Relaxed surfaces of TaAs (I41md)

Miller indices refer to the conventional cell with roughly a = 3.4 Å, c = 11.7 Å. A slab's termination, or an adsorbate's site, needn't be the most stable one. Unless it was free, the lattice is the bulk crystal's, which may come from another functional.

A (103) slab (8 As and 8 Ta atoms), relaxed in RPBE with the first 8 atoms held:
16
Lattice="3.4806 0 0 -1.7403 7.8797 0 0 0 24.0321" pbc="T T F"
Ta 0 7.782 10.057
Ta 1.74 3.266 10.709
As 1.74 5.901 10.716
As 0 1.385 11.368
Ta 0 5.476 12.664
Ta 1.74 0.96 13.316
As 1.74 3.595 13.323
As 1.74 6.958 13.975
As 0 4.038 6.789
As 0 0.258 7.998
Ta 1.74 2.433 8.063
Ta 1.74 5.333 8.263
Ta 0 3.137 15.283
Ta 0 6.435 15.782
As 1.74 1.212 16.007
As 1.74 4.7 16.669

A (103) slab (8 As and 8 Ta atoms), relaxed in RPBE with the first 8 atoms held:
16
Lattice="3.4806 0 0 -1.7403 7.8797 0 0 0 24.0321" pbc="T T F"
As 0 4.038 5.539
As 0 0.258 6.748
Ta 1.74 2.433 6.813
Ta 1.74 5.333 7.013
Ta 0 7.782 8.807
Ta 1.74 3.266 9.459
As 1.74 5.901 9.466
As 0 1.385 10.118
Ta 0 5.477 11.422
Ta 1.74 1.001 12.11
As 1.74 3.591 12.109
As 1.74 6.994 12.646
Ta 0 3.152 14.061
Ta 0 6.463 14.482
As 1.74 1.224 14.79
As 1.74 4.749 15.405

A (103) slab (8 As and 8 Ta atoms), relaxed in RPBE with the first 8 atoms held:
16
Lattice="3.4806 0 0 -1.7403 7.8797 0 0 0 24.0321" pbc="T T F"
As 1.74 4.7 6.113
As 1.74 1.212 6.775
Ta 0 6.435 7
Ta 0 3.137 7.499
As 1.74 6.958 8.807
Ta 1.74 0.96 9.466
As 1.74 3.595 9.459
Ta 0 5.476 10.118
As 0 1.392 11.454
As 1.74 5.884 12.034
Ta 1.74 3.244 12.132
Ta 0 7.765 12.786
Ta 1.74 5.33 14.506
As 0 0.243 14.832
Ta 1.74 2.427 14.767
As 0 4.056 16.006

A (103) slab with O added as an adsorbate (16 As, 1 O and 16 Ta atoms), relaxed in RPBE with the first 16 atoms held:
33
Lattice="6.9612 0 0 -1.7403 7.8797 0 0 0 24.0321" pbc="T T F"
As 1.74 4.7 6.113
As 5.221 4.7 6.113
As 1.74 1.212 6.775
As 5.221 1.212 6.775
Ta 0 6.435 7
Ta 3.481 6.435 7
Ta 0 3.137 7.499
Ta 3.481 3.137 7.499
As 1.74 6.958 8.807
As 5.221 6.958 8.807
Ta 1.74 0.96 9.466
Ta 5.221 0.96 9.466
As 1.74 3.595 9.459
As 5.221 3.595 9.459
Ta 0 5.476 10.118
Ta 3.481 5.476 10.118
As 0.004 1.398 11.467
As 3.477 1.391 11.456
As 1.783 5.877 12.013
As 5.181 5.885 12.014
Ta 5.212 3.265 12.119
Ta 1.751 3.246 12.153
Ta 0.004 7.786 12.839
Ta 3.477 7.779 12.796
O 0.008 6.225 14.308
Ta 1.79 5.281 14.521
Ta 5.168 5.332 14.527
Ta 1.735 2.409 14.811
Ta 5.222 2.494 14.774
As 3.571 0.39 14.858
As 6.866 0.381 14.857
As 0.012 3.954 16.103
As 3.477 4.037 16.131

A (103) slab with O added as an adsorbate (16 As, 1 O and 16 Ta atoms), relaxed in RPBE with the first 16 atoms held:
33
Lattice="6.9612 0 0 -1.7403 7.8797 0 0 0 24.0321" pbc="T T F"
As 0 4.038 5.539
As 3.481 4.038 5.539
As 0 0.258 6.748
As 3.481 0.258 6.748
Ta 1.74 2.433 6.813
Ta 5.221 2.433 6.813
Ta 1.74 5.333 7.013
Ta 5.221 5.333 7.013
Ta 0 7.782 8.807
Ta 3.481 7.782 8.807
Ta 1.74 3.266 9.459
Ta 5.221 3.266 9.459
As 1.74 5.901 9.466
As 5.221 5.901 9.466
As 0 1.385 10.118
As 3.481 1.385 10.118
Ta -0.01 5.476 11.419
Ta 3.489 5.49 11.418
Ta 1.738 1.016 12.133
Ta 5.226 1.001 12.107
As 1.75 3.597 12.128
As 5.208 3.61 12.069
As 1.729 6.99 12.597
As 5.234 7.003 12.721
Ta -0.068 3.143 14.024
Ta 3.553 3.113 14.063
Ta 0.125 6.447 14.586
Ta 3.338 6.506 14.559
As 1.667 1.225 14.779
As 5.278 1.241 14.785
As 5.195 4.823 15.41
O 1.744 6.385 15.689
As 1.717 3.449 15.925

A (103) slab with O added as an adsorbate (16 As, 1 O and 16 Ta atoms), relaxed in RPBE with the first 16 atoms held:
33
Lattice="6.9612 0 0 -1.7403 7.8797 0 0 0 24.0321" pbc="T T F"
As 0 4.038 5.539
As 3.481 4.038 5.539
As 0 0.258 6.748
As 3.481 0.258 6.748
Ta 1.74 2.433 6.813
Ta 5.221 2.433 6.813
Ta 1.74 5.333 7.013
Ta 5.221 5.333 7.013
Ta 0 7.782 8.807
Ta 3.481 7.782 8.807
Ta 1.74 3.266 9.459
Ta 5.221 3.266 9.459
As 1.74 5.901 9.466
As 5.221 5.901 9.466
As 0 1.385 10.118
As 3.481 1.385 10.118
Ta -0.003 5.504 11.39
Ta 3.485 5.503 11.468
Ta 1.739 1.013 12.074
Ta 5.221 0.964 12.119
As 1.715 3.607 12.107
As 5.251 3.581 12.099
As 1.689 6.968 12.766
As 5.275 6.967 12.77
Ta 3.505 3.112 13.998
Ta -0.02 3.125 14.103
Ta 3.481 6.375 14.52
As 1.747 1.276 14.702
As 5.223 1.14 14.779
Ta 0 6.474 15.054
As 1.807 4.576 15.466
As 5.15 4.581 15.493
O 0.006 6.817 16.766

A (103) slab (16 As and 16 Ta atoms), relaxed in RPBE with the first 16 atoms held:
32
Lattice="6.9612 0 0 -1.7403 7.8797 0 0 0 24.0321" pbc="T T F"
As 0 4.038 5.539
As 3.481 4.038 5.539
As 0 0.258 6.748
As 3.481 0.258 6.748
Ta 1.74 2.433 6.813
Ta 5.221 2.433 6.813
Ta 1.74 5.333 7.013
Ta 5.221 5.333 7.013
Ta 0 7.782 8.807
Ta 3.481 7.782 8.807
Ta 1.74 3.266 9.459
Ta 5.221 3.266 9.459
As 1.74 5.901 9.466
As 5.221 5.901 9.466
As 0 1.385 10.118
As 3.481 1.385 10.118
Ta 0 5.478 11.421
Ta 3.48 5.478 11.421
Ta 1.74 1.002 12.11
Ta 5.221 1.003 12.109
As 1.74 3.592 12.11
As 5.22 3.592 12.109
As 1.741 6.996 12.642
As 5.22 6.994 12.647
Ta 0 3.151 14.064
Ta 3.48 3.153 14.065
Ta 0.004 6.463 14.48
Ta 3.476 6.465 14.482
As 1.741 1.224 14.789
As 5.219 1.226 14.789
As 1.74 4.75 15.405
As 5.22 4.755 15.402

A (105) slab (10 As and 10 Ta atoms), relaxed in RPBE with the first 10 atoms held:
20
Lattice="3.4806 0 0 -1.7403 10.5141 0 0 0 23.3759" pbc="T T F"
As 0 8.435 6.133
As 0 2.39 6.395
Ta 1.74 10.33 6.355
Ta 1.74 4.183 7.255
Ta 1.74 7.705 8.097
As 0 5.755 8.309
Ta 1.74 1.691 8.487
As 1.74 10.184 8.815
Ta 1.74 4.752 10.107
As 0 2.766 10.28
Ta 0 9.262 10.581
As 1.74 7.295 10.736
Ta 1.74 1.909 12.124
As 1.74 10.43 12.148
Ta 0 6.524 12.56
As 1.74 4.493 12.828
Ta 0 9.406 13.77
Ta 0 3.193 14.251
As 1.74 7.549 14.327
As 1.74 1.327 14.806

A (105) slab (10 As and 10 Ta atoms), relaxed in RPBE with the first 10 atoms held:
20
Lattice="3.4806 0 0 -1.7403 10.5141 0 0 0 23.3759" pbc="T T F"
As 1.74 1.311 6.108
As 1.74 7.522 6.54
Ta 0 3.172 6.646
Ta 0 9.38 7.1
As 1.74 4.46 8.066
Ta 0 6.494 8.306
As 1.74 10.416 8.714
Ta 1.74 1.871 8.815
As 1.74 7.303 10.107
Ta 0 9.289 10.28
As 0 2.76 10.65
Ta 1.74 4.756 10.81
As 1.74 10.273 11.979
Ta 1.74 1.746 12.439
As 0 5.816 12.586
Ta 1.74 7.784 12.755
Ta 1.74 4.256 13.655
As 0 2.454 14.508
Ta 1.74 10.387 14.453
As 0 8.5 14.729

A (105) slab with O added as an adsorbate (20 As, 1 O and 20 Ta atoms), relaxed in RPBE with the first 20 atoms held:
41
Lattice="6.9612 0 0 -1.7403 10.5141 0 0 0 23.3759" pbc="T T F"
As 0 8.435 6.133
As 3.481 8.435 6.133
As 0 2.39 6.395
As 3.481 2.39 6.395
Ta 1.74 10.33 6.355
Ta 5.221 10.33 6.355
Ta 1.74 4.183 7.255
Ta 5.221 4.183 7.255
Ta 1.74 7.705 8.097
Ta 5.221 7.705 8.097
As 0 5.755 8.309
As 3.481 5.755 8.309
Ta 1.74 1.691 8.487
Ta 5.221 1.691 8.487
As 1.74 10.184 8.815
As 5.221 10.184 8.815
Ta 1.74 4.752 10.107
Ta 5.221 4.752 10.107
As 0 2.766 10.28
As 3.481 2.766 10.28
Ta 0.001 9.275 10.579
Ta 3.48 9.271 10.586
As 1.738 7.299 10.731
As 5.222 7.301 10.743
Ta 1.742 1.919 12.113
As -1.729 10.451 12.145
Ta 5.219 1.92 12.167
As 1.728 10.442 12.156
Ta 0.032 6.517 12.561
Ta 3.448 6.53 12.557
As 5.217 4.516 12.66
As 1.742 4.434 12.969
Ta 3.49 9.334 13.721
Ta -0.011 9.471 13.802
As 5.26 7.534 14.314
As 1.702 7.558 14.348
Ta -0.211 3.268 14.437
Ta 3.689 3.265 14.437
As 5.226 1.122 14.775
As 1.74 1.483 14.793
O 5.218 3.916 15.502

A (105) slab with O added as an adsorbate (20 As, 1 O and 20 Ta atoms), relaxed in RPBE with the first 20 atoms held:
41
Lattice="6.9612 0 0 -1.7403 10.5141 0 0 0 23.3759" pbc="T T F"
As 1.74 1.311 6.108
As 5.221 1.311 6.108
As 1.74 7.522 6.54
As 5.221 7.522 6.54
Ta 0 3.172 6.646
Ta 3.481 3.172 6.646
Ta 0 9.38 7.1
Ta 3.481 9.38 7.1
As 1.74 4.46 8.066
As 5.221 4.46 8.066
Ta 0 6.494 8.306
Ta 3.481 6.494 8.306
As 1.74 10.416 8.714
As 5.221 10.416 8.714
Ta 1.74 1.871 8.815
Ta 5.221 1.871 8.815
As 1.74 7.303 10.107
As 5.221 7.303 10.107
Ta 0 9.289 10.28
Ta 3.481 9.289 10.28
As 0.005 2.741 10.626
As 3.476 2.734 10.628
Ta 1.749 4.731 10.79
Ta 5.214 4.727 10.789
As 1.736 10.219 12.063
As 5.224 10.217 12.065
Ta 5.224 1.687 12.337
Ta 1.736 1.666 12.381
As 0.001 5.802 12.515
As 3.48 5.771 12.585
Ta 1.788 7.74 12.742
Ta 5.175 7.745 12.742
Ta 1.711 4.231 13.614
Ta 5.25 4.216 13.592
As -0.014 2.406 14.387
As 3.49 2.426 14.354
As 0.004 8.11 14.615
Ta -1.468 10.336 14.656
Ta 1.473 10.349 14.652
As 3.479 8.581 14.772
O 1.747 0.233 15.905

A (105) slab with O added as an adsorbate (20 As, 1 O and 20 Ta atoms), relaxed in RPBE with the first 20 atoms held:
41
Lattice="6.9612 0 0 -1.7403 10.5141 0 0 0 23.3759" pbc="T T F"
As 0 8.435 6.133
As 3.481 8.435 6.133
As 0 2.39 6.395
As 3.481 2.39 6.395
Ta 1.74 10.33 6.355
Ta 5.221 10.33 6.355
Ta 1.74 4.183 7.255
Ta 5.221 4.183 7.255
Ta 1.74 7.705 8.097
Ta 5.221 7.705 8.097
As 0 5.755 8.309
As 3.481 5.755 8.309
Ta 1.74 1.691 8.487
Ta 5.221 1.691 8.487
As 1.74 10.184 8.815
As 5.221 10.184 8.815
Ta 1.74 4.752 10.107
Ta 5.221 4.752 10.107
As 0 2.766 10.28
As 3.481 2.766 10.28
Ta -0.012 9.263 10.569
Ta 3.492 9.261 10.573
As 1.74 7.296 10.736
As 5.22 7.292 10.744
Ta 1.799 1.886 12.087
Ta 5.161 1.883 12.091
As 1.737 10.395 12.129
As 5.224 10.458 12.152
Ta 0.004 6.542 12.565
Ta 3.475 6.532 12.579
As 1.729 4.489 12.822
As 5.234 4.489 12.821
Ta -0.01 9.419 13.781
Ta 3.49 9.436 13.776
Ta 3.482 3.092 14.168
As 1.748 7.568 14.342
As 5.213 7.571 14.326
Ta 0.002 3.424 14.56
As 1.69 1.341 14.796
As 5.27 1.343 14.802
O -0.001 4.237 16.109

A (110) slab (16 As and 16 Ta atoms), relaxed in RPBE:
32
Lattice="4.9223 0 0 0 11.8037 0 0 0 24.7446" pbc="T T F"
As 0.975 2.088 7.212
Ta 3.399 2.895 7.858
As 0.014 4.998 8.439
As 2.573 10.828 8.47
Ta 0.046 0.21 8.767
Ta 2.518 5.713 8.984
As 1.123 7.905 9.548
Ta 1.272 2.998 9.866
Ta 3.565 8.84 9.972
As 3.768 2.025 10.167
Ta 2.42 11.767 10.994
Ta 0.004 5.884 11.057
As 4.871 10.818 11.114
As 2.452 4.854 11.33
Ta 1.225 8.793 12.128
As 1.232 1.905 12.384
As 3.691 7.807 12.36
Ta 3.697 2.891 12.617
As 2.47 10.756 13.414
As 0.051 4.916 13.631
Ta 4.918 11.786 13.688
Ta 2.502 5.865 13.75
As 1.154 7.927 14.577
Ta 1.358 2.938 14.772
Ta 3.65 8.9 14.879
As 3.799 2.003 15.196
Ta 2.404 11.615 15.761
Ta 4.876 6.112 15.977
As 2.349 4.926 16.275
As 4.909 10.9 16.306
Ta 1.523 8.797 16.886
As 3.947 7.99 17.532

A (110) slab with O added as an adsorbate (32 As, 1 O and 32 Ta atoms), relaxed in RPBE with the first 36 atoms held:
65
Lattice="9.8446 0 0 0 11.8037 0 0 0 24.7446" pbc="T T F"
As 0.975 2.088 5.962
As 5.897 2.088 5.962
Ta 3.399 2.895 6.608
Ta 8.321 2.895 6.608
As 0.014 4.998 7.189
As 4.936 4.998 7.189
As 2.573 10.828 7.22
As 7.496 10.828 7.22
Ta 0.046 0.21 7.517
Ta 4.968 0.21 7.517
Ta 2.518 5.713 7.734
Ta 7.441 5.713 7.734
As 1.123 7.905 8.298
As 6.045 7.905 8.298
Ta 1.272 2.998 8.616
Ta 6.194 2.998 8.616
Ta 3.565 8.84 8.722
Ta 8.487 8.84 8.722
As 3.768 2.025 8.917
As 8.691 2.025 8.917
Ta 2.42 11.767 9.744
Ta 7.343 11.767 9.744
Ta 0.004 5.884 9.807
Ta 4.926 5.884 9.807
As 4.871 10.818 9.864
As 9.793 10.818 9.864
As 2.452 4.854 10.08
As 7.375 4.854 10.08
Ta 1.225 8.793 10.878
Ta 6.148 8.793 10.878
As 1.232 1.905 11.134
As 6.154 1.905 11.134
As 3.691 7.807 11.11
As 8.613 7.807 11.11
Ta 3.697 2.891 11.367
Ta 8.619 2.891 11.367
As 7.39 10.747 12.161
As 2.433 10.769 12.222
As 0.065 4.927 12.348
Ta 9.811 0.011 12.377
As 4.964 4.914 12.366
Ta 4.901 11.784 12.411
Ta 7.437 5.849 12.501
Ta 2.496 5.89 12.503
As 6.069 7.896 13.318
Ta 6.267 2.934 13.518
Ta 1.347 2.961 13.524
As 1.194 7.943 13.464
Ta 8.568 8.842 13.584
Ta 3.661 8.878 13.622
As 3.789 2.008 13.936
As 8.721 2.046 13.942
Ta 7.287 11.685 14.468
Ta 4.875 6.079 14.705
Ta 9.725 6.05 14.698
Ta 2.439 11.646 14.676
As 9.713 10.895 14.831
As 2.329 4.932 15.019
As 7.255 4.89 15.032
As 4.959 10.822 14.967
Ta 6.474 8.755 15.629
Ta 1.592 9.148 15.836
As 3.923 7.908 16.234
As 8.95 8.002 16.279
O 2.266 10.803 16.498

A (110) slab (32 As and 32 Ta atoms), relaxed in RPBE with the first 36 atoms held:
64
Lattice="9.8446 0 0 0 11.8037 0 0 0 24.7446" pbc="T T F"
As 0.975 2.088 5.962
As 5.897 2.088 5.962
Ta 3.399 2.895 6.608
Ta 8.321 2.895 6.608
As 0.014 4.998 7.189
As 4.936 4.998 7.189
As 2.573 10.828 7.22
As 7.496 10.828 7.22
Ta 0.046 0.21 7.517
Ta 4.968 0.21 7.517
Ta 2.518 5.713 7.734
Ta 7.441 5.713 7.734
As 1.123 7.905 8.298
As 6.045 7.905 8.298
Ta 1.272 2.998 8.616
Ta 6.194 2.998 8.616
Ta 3.565 8.84 8.722
Ta 8.487 8.84 8.722
As 3.768 2.025 8.917
As 8.691 2.025 8.917
Ta 2.42 11.767 9.744
Ta 7.343 11.767 9.744
Ta 0.004 5.884 9.807
Ta 4.926 5.884 9.807
As 4.871 10.818 9.864
As 9.793 10.818 9.864
As 2.452 4.854 10.08
As 7.375 4.854 10.08
Ta 1.225 8.793 10.878
Ta 6.148 8.793 10.878
As 1.232 1.905 11.134
As 6.154 1.905 11.134
As 3.691 7.807 11.11
As 8.613 7.807 11.11
Ta 3.697 2.891 11.367
Ta 8.619 2.891 11.367
As 2.469 10.755 12.164
As 7.392 10.756 12.164
As 0.05 4.916 12.381
As 4.972 4.917 12.381
Ta 4.919 11.787 12.441
Ta 9.843 11.786 12.439
Ta 2.499 5.865 12.502
Ta 7.423 5.864 12.503
As 1.151 7.927 13.326
As 6.072 7.926 13.326
Ta 1.358 2.937 13.522
Ta 6.28 2.938 13.522
Ta 3.645 8.899 13.634
Ta 8.567 8.9 13.631
As 3.799 2.006 13.949
As 8.722 2.003 13.947
Ta 2.407 11.615 14.509
Ta 7.328 11.617 14.509
Ta 4.876 6.112 14.728
Ta 9.799 6.113 14.729
As 2.35 4.926 15.026
As 7.273 4.923 15.027
As 4.909 10.9 15.059
As 9.833 10.898 15.056
Ta 1.519 8.787 15.638
Ta 6.441 8.789 15.636
As 3.946 7.989 16.286
As 8.867 7.986 16.283
